Relaxed structures from a DFT study of Rh on Si's site at the Frank partial of interstitial type in Si (Fd-3m)

They can include metastable forms and reference structures, such as a clean host or a free molecule. Learned potentials proposed many of the starting structures, and made any amorphous part.

The defect in the dipole's cell (RhSi623, net moment 1 μB), relaxed in r2SCAN:
624
Lattice="20.0514 -20.3168 -0.0005 20.2121 20.3168 -0.0013 0 0 15.3992" pbc="T T T"
Si 25.356 -12.399 0.016
Si 25.374 -10.056 0.046
Si 18.655 -9.755 0.02
Si 14.124 -9.153 0.011
Si 20.905 -9.008 0.034
Si 14.142 -6.763 0.044
Si 25.573 6.791 0.028
Si 18.799 9.019 0.032
Si 25.585 9.184 -0.003
Si 21.047 9.77 0.012
Si 14.327 12.403 0.018
Si 27.659 -9.532 0.084
Si 27.658 -7.15 0.089
Si 20.936 -6.656 0.066
Si 29.919 -6.569 0.087
Si 23.218 -5.97 0.077
Si 16.378 -5.894 0.063
Si 29.945 -4.18 0.103
Si 23.277 -3.591 0.105
Si 16.394 -3.514 0.109
Si 25.58 -2.906 0.113
Si 11.803 -2.811 0.119
Si 18.676 -2.736 0.111
Si 21.055 2.749 0.105
Si 27.926 2.887 0.086
Si 23.336 3.529 0.09
Si 16.459 3.602 0.125
Si 23.341 5.911 0.05
Si 16.499 5.978 0.087
Si 9.777 6.554 0.121
Si 18.779 6.668 0.065
Si 12.042 7.134 0.105
Si 12.038 9.515 0.085
Si 14.319 10.058 0.05
Si 25.659 -0.485 0.158
Si 18.734 -0.365 0.172
Si 21.016 0.376 0.16
Si 14.171 2.891 0.156
Si 9.756 4.158 0.171
Si 27.927 0.388 0.256
Si 14.181 0.471 0.27
Si 11.916 -0.296 0.425
Si 8.284 -1.338 1.477
Si 5.995 -1.137 1.607
Si 31.478 1.437 1.556
Si 33.642 -1.091 1.681
Si 5.937 1.124 1.665
Si 33.73 1.173 1.711
Si 22.058 18.349 1.746
Si 19.715 -19.147 1.773
Si 6.381 -4.764 1.845
Si 8.5 -3.632 1.844
Si 35.76 -1.944 1.76
Si 3.825 1.952 1.754
Si 37.777 1.981 1.765
Si 22.119 16.008 1.842
Si 19.907 19.157 1.77
Si 24.111 -16.066 1.878
Si 17.551 -15.993 1.859
Si 19.748 -15.204 1.87
Si 26.44 -13.258 1.94
Si 13.1 -13.171 1.885
Si 19.753 -12.872 1.906
Si 15.279 -12.209 1.902
Si 21.989 -12.146 1.921
Si 15.285 -9.856 1.933
Si 10.813 -9.562 1.901
Si 17.514 -9.007 1.948
Si 10.859 -7.184 1.893
Si 33.311 -4.713 1.891
Si 35.61 -4.248 1.877
Si 31.226 3.722 1.871
Si 6.357 4.734 1.9
Si 33.328 4.829 1.864
Si 28.846 7.234 1.902
Si 22.198 9.031 1.939
Si 28.89 9.61 1.9
Si 24.426 9.891 1.92
Si 17.699 12.154 1.918
Si 24.429 12.248 1.888
Si 19.934 12.883 1.898
Si 26.612 13.227 1.87
Si 13.242 13.273 1.938
Si 19.926 15.214 1.861
Si 28.741 -10.449 2.014
Si 22.015 -9.81 1.956
Si 24.291 -9.185 1.973
Si 30.997 -7.5 2.006
Si 24.321 -6.821 2
Si 17.533 -6.646 1.983
Si 26.602 -6.208 2.016
Si 12.983 -6.025 1.973
Si 19.798 -5.875 1.994
Si 26.661 -3.801 2.039
Si 12.973 -3.591 2.034
Si 19.838 -3.511 2.028
Si 22.133 -2.785 2.032
Si 15.237 -2.734 2.041
Si 24.506 2.748 2.013
Si 19.898 3.528 2.026
Si 26.753 3.628 2.011
Si 19.924 5.892 1.992
Si 26.734 6.064 1.959
Si 13.11 6.201 2.034
Si 22.187 6.668 1.972
Si 15.389 6.825 2.009
Si 8.693 7.489 2.031
Si 15.408 9.189 1.976
Si 17.684 9.818 1.954
Si 10.955 10.437 2.009
Si 28.945 -3.176 2.069
Si 22.203 -0.41 2.066
Si 24.505 0.346 2.082
Si 17.588 0.421 2.103
Si 17.607 2.797 2.05
Si 10.791 3.151 2.131
Si 13.072 3.794 2.072
Si 29.062 -0.74 2.205
Si 15.316 -0.34 2.165
Si 10.87 0.714 2.427
Si 8.813 -0.069 3.341
Si 30.951 0.177 3.424
Si 5.013 -1.926 3.554
Si 7.135 1.593 3.586
Si 34.676 1.966 3.644
Si 20.731 -18.346 3.705
Si 32.54 -1.564 3.655
Si 2.855 -1.161 3.662
Si 36.789 -1.143 3.684
Si 2.82 1.153 3.679
Si 36.813 1.172 3.706
Si 18.883 18.355 3.695
Si 20.822 -16.003 3.791
Si 23.041 -15.268 3.806
Si 16.47 -15.215 3.792
Si 23.076 -12.953 3.844
Si 16.438 -12.894 3.825
Si 18.65 -12.092 3.836
Si 11.963 -10.216 3.828
Si 9.709 -6.533 3.809
Si 5.175 -4.215 3.762
Si 9.725 -4.144 3.792
Si 32.256 -3.86 3.826
Si 7.439 3.877 3.822
Si 29.992 4.201 3.807
Si 34.513 4.257 3.787
Si 30 6.584 3.817
Si 32.134 7.74 3.812
Si 25.583 9.187 3.849
Si 27.741 10.26 3.825
Si 21.047 12.111 3.826
Si 27.784 12.624 3.802
Si 23.26 12.921 3.809
Si 16.608 12.958 3.84
Si 23.218 15.243 3.772
Si 16.633 15.273 3.803
Si 18.848 16.011 3.782
Si 25.357 -12.397 3.865
Si 25.375 -10.054 3.896
Si 18.658 -9.751 3.87
Si 27.66 -9.527 3.935
Si 14.125 -9.154 3.861
Si 20.907 -9.005 3.884
Si 27.662 -7.145 3.942
Si 14.143 -6.763 3.894
Si 20.937 -6.654 3.916
Si 29.926 -6.569 3.949
Si 23.218 -5.968 3.927
Si 16.38 -5.893 3.912
Si 27.945 2.844 3.927
Si 23.339 3.526 3.934
Si 23.341 5.91 3.898
Si 16.499 5.978 3.936
Si 18.779 6.668 3.914
Si 25.571 6.794 3.881
Si 18.799 9.019 3.881
Si 12.038 9.518 3.932
Si 21.048 9.77 3.861
Si 14.32 10.057 3.898
Si 14.329 12.403 3.861
Si 29.95 -4.175 3.979
Si 23.274 -3.59 3.955
Si 16.397 -3.513 3.957
Si 25.567 -2.887 3.965
Si 11.802 -2.811 3.969
Si 18.68 -2.735 3.956
Si 25.636 -0.464 4.032
Si 18.747 -0.364 4.01
Si 21.039 0.376 3.989
Si 21.059 2.749 3.95
Si 14.171 2.89 4.004
Si 16.459 3.602 3.973
Si 9.755 4.157 4.021
Si 9.776 6.554 3.971
Si 12.041 7.136 3.954
Si 27.939 0.314 4.106
Si 14.18 0.47 4.117
Si 11.916 -0.297 4.273
Si 8.278 -1.338 5.329
Si 31.382 1.381 5.449
Si 5.988 -1.137 5.46
Si 5.929 1.124 5.518
Si 33.67 1.163 5.529
Si 19.733 -19.149 5.639
Si 35.831 -1.944 5.631
Si 33.727 -1.1 5.587
Si 3.815 1.95 5.61
Si 37.803 1.981 5.641
Si 22.054 18.349 5.596
Si 19.901 19.156 5.621
Si 24.108 -16.068 5.729
Si 17.556 -15.992 5.712
Si 19.751 -15.204 5.722
Si 13.087 -13.189 5.738
Si 10.859 -7.186 5.743
Si 6.379 -4.763 5.698
Si 35.62 -4.247 5.73
Si 8.499 -3.632 5.695
Si 31.199 3.684 5.722
Si 6.355 4.733 5.75
Si 33.316 4.805 5.722
Si 28.891 9.604 5.748
Si 24.428 12.25 5.739
Si 19.934 12.884 5.748
Si 26.611 13.227 5.724
Si 19.926 15.216 5.712
Si 22.12 16.008 5.692
Si 26.439 -13.258 5.79
Si 19.755 -12.872 5.758
Si 15.271 -12.221 5.754
Si 21.989 -12.146 5.772
Si 15.28 -9.865 5.783
Si 22.014 -9.81 5.806
Si 10.813 -9.564 5.751
Si 24.29 -9.185 5.823
Si 17.509 -9.012 5.798
Si 24.316 -6.821 5.85
Si 17.529 -6.651 5.833
Si 12.983 -6.026 5.822
Si 19.793 -5.878 5.843
Si 33.328 -4.732 5.751
Si 26.755 3.606 5.848
Si 19.924 5.891 5.84
Si 26.733 6.048 5.804
Si 22.187 6.667 5.821
Si 28.847 7.225 5.75
Si 22.198 9.03 5.789
Si 15.41 9.188 5.824
Si 17.684 9.817 5.803
Si 24.425 9.892 5.772
Si 17.7 12.153 5.768
Si 13.251 13.257 5.79
Si 28.741 -10.449 5.863
Si 31.003 -7.505 5.862
Si 26.597 -6.206 5.868
Si 26.642 -3.797 5.889
Si 12.974 -3.591 5.883
Si 19.831 -3.514 5.877
Si 28.921 -3.157 5.928
Si 22.124 -2.787 5.881
Si 15.238 -2.735 5.889
Si 22.178 -0.41 5.918
Si 24.463 0.348 5.938
Si 17.592 0.421 5.944
Si 24.497 2.747 5.863
Si 17.608 2.797 5.898
Si 19.898 3.527 5.873
Si 13.073 3.793 5.92
Si 13.111 6.2 5.882
Si 15.391 6.824 5.858
Si 8.693 7.488 5.881
Si 10.957 10.433 5.861
Si 15.319 -0.34 6.01
Si 10.792 3.15 5.979
Si 28.87 -0.711 6.175
Si 10.874 0.713 6.275
Si 8.817 -0.068 7.187
Si 30.847 0.069 7.284
Si 5.002 -1.924 7.408
Si 7.14 1.593 7.432
Si 32.525 -1.585 7.501
Si 2.84 -1.161 7.519
Si 2.815 1.152 7.542
Si 34.618 1.947 7.485
Si 20.725 -18.348 7.576
Si 20.819 -16.005 7.645
Si 16.464 -15.226 7.644
Si 5.171 -4.212 7.613
Si 9.727 -4.145 7.642
Si 36.814 -1.141 7.564
Si 36.775 1.173 7.551
Si 34.506 4.241 7.641
Si 23.215 15.245 7.624
Si 18.85 16.012 7.635
Si 18.901 18.356 7.562
Si 23.038 -15.269 7.657
Si 23.075 -12.955 7.694
Si 16.431 -12.903 7.676
Si 25.355 -12.4 7.716
Si 18.644 -12.098 7.686
Si 11.959 -10.223 7.678
Si 25.373 -10.057 7.746
Si 18.652 -9.758 7.72
Si 14.121 -9.158 7.711
Si 20.901 -9.011 7.734
Si 14.14 -6.767 7.744
Si 9.709 -6.535 7.659
Si 32.25 -3.878 7.675
Si 7.441 3.877 7.67
Si 29.968 4.181 7.661
Si 23.339 5.91 7.748
Si 29.992 6.57 7.669
Si 25.574 6.786 7.728
Si 32.126 7.731 7.664
Si 18.798 9.019 7.731
Si 25.585 9.18 7.698
Si 21.047 9.77 7.711
Si 14.323 10.052 7.749
Si 27.746 10.25 7.677
Si 21.045 12.112 7.677
Si 14.334 12.396 7.716
Si 27.787 12.617 7.653
Si 23.257 12.923 7.66
Si 16.611 12.957 7.692
Si 16.637 15.272 7.657
Si 27.658 -9.531 7.784
Si 27.656 -7.149 7.79
Si 20.929 -6.66 7.765
Si 29.92 -6.571 7.796
Si 23.208 -5.975 7.777
Si 16.376 -5.896 7.762
Si 29.938 -4.174 7.825
Si 23.256 -3.598 7.806
Si 16.392 -3.516 7.806
Si 25.542 -2.892 7.819
Si 11.804 -2.811 7.818
Si 18.673 -2.738 7.806
Si 21.012 0.376 7.838
Si 21.052 2.748 7.799
Si 27.907 2.826 7.789
Si 23.331 3.528 7.783
Si 16.46 3.601 7.822
Si 16.5 5.978 7.786
Si 9.777 6.552 7.82
Si 18.78 6.667 7.764
Si 12.043 7.13 7.803
Si 12.041 9.51 7.781
Si 25.542 -0.468 7.91
Si 18.732 -0.366 7.859
Si 14.172 2.891 7.854
Si 9.755 4.157 7.87
Si 27.801 0.3 8.023
Si 14.186 0.47 7.966
Si 11.92 -0.297 8.122
Si 8.283 -1.338 9.174
Si 5.993 -1.137 9.306
Si 31.329 1.338 9.301
Si 33.692 -1.109 9.447
Si 5.942 1.124 9.366
Si 33.621 1.153 9.388
Si 19.69 -19.148 9.497
Si 6.38 -4.763 9.545
Si 8.5 -3.632 9.543
Si 35.804 -1.941 9.49
Si 3.831 1.951 9.457
Si 37.743 1.972 9.506
Si 22.117 16.009 9.545
Si 22.044 18.351 9.461
Si 19.888 19.157 9.497
Si 24.111 -16.066 9.578
Si 17.544 -16 9.568
Si 19.742 -15.21 9.574
Si 26.44 -13.259 9.639
Si 13.08 -13.202 9.588
Si 19.747 -12.878 9.608
Si 15.263 -12.229 9.603
Si 21.983 -12.151 9.622
Si 15.275 -9.871 9.633
Si 10.812 -9.569 9.603
Si 17.504 -9.018 9.648
Si 10.859 -7.19 9.594
Si 33.327 -4.738 9.602
Si 35.616 -4.247 9.579
Si 31.186 3.651 9.563
Si 6.357 4.733 9.599
Si 33.302 4.788 9.573
Si 28.852 7.205 9.61
Si 22.197 9.03 9.638
Si 28.894 9.589 9.603
Si 24.424 9.89 9.619
Si 17.698 12.155 9.622
Si 24.428 12.248 9.587
Si 19.932 12.885 9.601
Si 26.611 13.228 9.569
Si 13.25 13.253 9.641
Si 19.923 15.217 9.567
Si 28.741 -10.453 9.712
Si 22.009 -9.816 9.656
Si 24.284 -9.192 9.672
Si 31.004 -7.519 9.701
Si 24.308 -6.829 9.699
Si 17.524 -6.656 9.683
Si 26.588 -6.217 9.716
Si 12.983 -6.028 9.673
Si 19.786 -5.884 9.694
Si 26.625 -3.81 9.734
Si 12.974 -3.592 9.733
Si 19.821 -3.52 9.728
Si 22.108 -2.792 9.733
Si 15.238 -2.736 9.74
Si 24.476 2.745 9.716
Si 17.607 2.797 9.749
Si 19.897 3.526 9.725
Si 26.735 3.606 9.705
Si 19.924 5.891 9.691
Si 26.728 6.045 9.658
Si 13.111 6.199 9.733
Si 22.186 6.666 9.671
Si 15.391 6.825 9.71
Si 8.693 7.486 9.73
Si 15.409 9.19 9.679
Si 17.684 9.818 9.655
Si 10.958 10.424 9.705
Si 28.902 -3.174 9.772
Si 22.129 -0.415 9.776
Si 24.387 0.347 9.799
Si 17.591 0.42 9.8
Si 10.793 3.15 9.829
Si 13.074 3.793 9.771
Si 15.319 -0.341 9.863
Si 28.821 -0.732 10.016
Si 10.876 0.713 10.124
Si 8.819 -0.071 11.036
Si 30.77 0.062 11.196
Si 5.016 -1.926 11.254
Si 7.145 1.593 11.284
Si 20.736 -18.347 11.407
Si 32.476 -1.577 11.366
Si 2.858 -1.161 11.366
Si 36.749 -1.145 11.445
Si 2.824 1.152 11.38
Si 36.7 1.169 11.424
Si 34.519 1.924 11.378
Si 18.854 18.36 11.429
Si 20.823 -16.005 11.492
Si 23.04 -15.269 11.506
Si 16.446 -15.234 11.496
Si 23.074 -12.956 11.543
Si 16.422 -12.911 11.526
Si 18.636 -12.104 11.536
Si 11.961 -10.227 11.528
Si 9.709 -6.534 11.507
Si 5.174 -4.215 11.461
Si 9.727 -4.144 11.491
Si 32.247 -3.878 11.522
Si 7.442 3.877 11.521
Si 29.983 4.132 11.523
Si 34.485 4.226 11.498
Si 30.007 6.539 11.528
Si 32.126 7.724 11.516
Si 25.583 9.184 11.547
Si 27.741 10.257 11.52
Si 21.047 12.111 11.527
Si 27.784 12.622 11.498
Si 23.259 12.921 11.509
Si 16.605 12.961 11.545
Si 23.218 15.243 11.472
Si 16.628 15.277 11.512
Si 18.842 16.014 11.488
Si 25.354 -12.403 11.565
Si 25.37 -10.061 11.595
Si 18.648 -9.763 11.57
Si 27.655 -9.538 11.632
Si 14.121 -9.16 11.561
Si 20.896 -9.017 11.583
Si 27.654 -7.16 11.635
Si 14.14 -6.768 11.594
Si 20.923 -6.666 11.615
Si 29.922 -6.602 11.631
Si 23.201 -5.983 11.626
Si 16.376 -5.897 11.613
Si 29.943 -4.221 11.642
Si 27.899 2.808 11.632
Si 23.328 3.529 11.64
Si 23.337 5.911 11.601
Si 16.5 5.978 11.637
Si 18.78 6.666 11.614
Si 25.57 6.791 11.578
Si 18.799 9.018 11.581
Si 12.039 9.514 11.633
Si 21.048 9.769 11.561
Si 14.32 10.059 11.603
Si 14.326 12.406 11.576
Si 23.245 -3.608 11.655
Si 16.392 -3.517 11.659
Si 25.527 -2.907 11.665
Si 11.803 -2.81 11.668
Si 18.673 -2.738 11.66
Si 25.487 -0.487 11.74
Si 18.729 -0.366 11.721
Si 21.009 0.376 11.709
Si 21.05 2.749 11.655
Si 14.172 2.891 11.705
Si 16.46 3.601 11.673
Si 9.757 4.157 11.72
Si 9.778 6.553 11.67
Si 12.043 7.133 11.654
Si 27.723 0.276 11.82
Si 14.184 0.471 11.817
Si 11.919 -0.296 11.972
Si 8.286 -1.339 13.026
Si 5.997 -1.137 13.156
Si 5.94 1.124 13.214
Si 19.717 -19.149 13.325
Si 33.476 1.144 13.281
Si 3.828 1.952 13.304
Si 37.779 1.977 13.32
Si 22.058 18.348 13.298
Si 19.907 19.156 13.329
Si 24.111 -16.066 13.427
Si 17.551 -15.997 13.41
Si 19.747 -15.206 13.42
Si 13.073 -13.213 13.44
Si 10.812 -9.565 13.449
Si 10.858 -7.186 13.441
Si 6.381 -4.764 13.395
Si 35.601 -4.243 13.433
Si 8.501 -3.632 13.393
Si 35.702 -1.931 13.37
Si 33.557 -1.115 13.368
Si 31.137 1.19 13.409
Si 6.357 4.733 13.449
Si 33.274 4.77 13.425
Si 28.849 7.222 13.444
Si 28.891 9.601 13.442
Si 24.429 12.249 13.437
Si 19.933 12.883 13.448
Si 26.612 13.227 13.419
Si 19.924 15.215 13.413
Si 22.119 16.006 13.392
Si 26.44 -13.259 13.489
Si 19.751 -12.875 13.456
Si 15.257 -12.232 13.454
Si 21.986 -12.15 13.471
Si 15.275 -9.873 13.483
Si 22.011 -9.814 13.505
Si 24.286 -9.192 13.522
Si 17.504 -9.018 13.498
Si 24.31 -6.83 13.547
Si 17.526 -6.655 13.534
Si 12.983 -6.026 13.522
Si 19.79 -5.882 13.545
Si 33.307 -4.709 13.472
Si 26.744 3.617 13.545
Si 31.167 3.579 13.45
Si 19.923 5.892 13.542
Si 26.732 6.055 13.503
Si 22.186 6.668 13.523
Si 22.197 9.03 13.489
Si 15.408 9.189 13.527
Si 17.684 9.817 13.504
Si 24.425 9.891 13.47
Si 17.699 12.153 13.469
Si 13.238 13.275 13.5
Si 28.74 -10.452 13.562
Si 30.997 -7.513 13.559
Si 26.592 -6.224 13.562
Si 26.635 -3.82 13.571
Si 12.973 -3.591 13.583
Si 19.827 -3.518 13.581
Si 28.925 -3.21 13.562
Si 22.119 -2.791 13.588
Si 15.237 -2.735 13.591
Si 28.896 -0.781 13.644
Si 22.156 -0.413 13.642
Si 24.49 2.747 13.569
Si 17.606 2.797 13.601
Si 19.896 3.527 13.578
Si 13.074 3.794 13.621
Si 13.11 6.201 13.583
Si 15.39 6.824 13.559
Si 8.693 7.486 13.58
Si 10.956 10.429 13.559
Si 15.316 -0.34 13.716
Si 24.429 0.347 13.665
Si 17.587 0.421 13.655
Si 10.793 3.151 13.68
Si 10.874 0.714 13.975
Si 8.818 -0.069 14.888
Si 5.015 -1.926 15.103
Si 7.141 1.593 15.133
Si 2.857 -1.161 15.212
Si 2.822 1.152 15.228
Si 36.765 1.17 15.228
Si 34.606 1.94 15.153
Si 20.734 -18.345 15.252
Si 20.822 -16.003 15.34
Si 16.461 -15.224 15.338
Si 5.174 -4.214 15.311
Si 9.727 -4.144 15.341
Si 32.2 -1.414 15.26
Si 36.791 -1.145 15.251
Rh 30.294 0.125 15.338
Si 34.506 4.236 15.329
Si 27.786 12.62 15.348
Si 23.218 15.243 15.322
Si 18.845 16.01 15.333
Si 18.884 18.353 15.253
Si 23.041 -15.268 15.355
Si 23.076 -12.954 15.393
Si 16.432 -12.902 15.372
Si 18.645 -12.096 15.384
Si 11.963 -10.214 15.376
Si 9.709 -6.534 15.357
Si 32.244 -3.774 15.382
Si 7.441 3.877 15.371
Si 29.985 4.218 15.368
Si 30 6.595 15.369
Si 32.132 7.744 15.364
Si 27.744 10.255 15.369
Si 21.047 12.111 15.376
Si 23.26 12.921 15.359
Si 16.606 12.959 15.391
Si 16.629 15.273 15.354
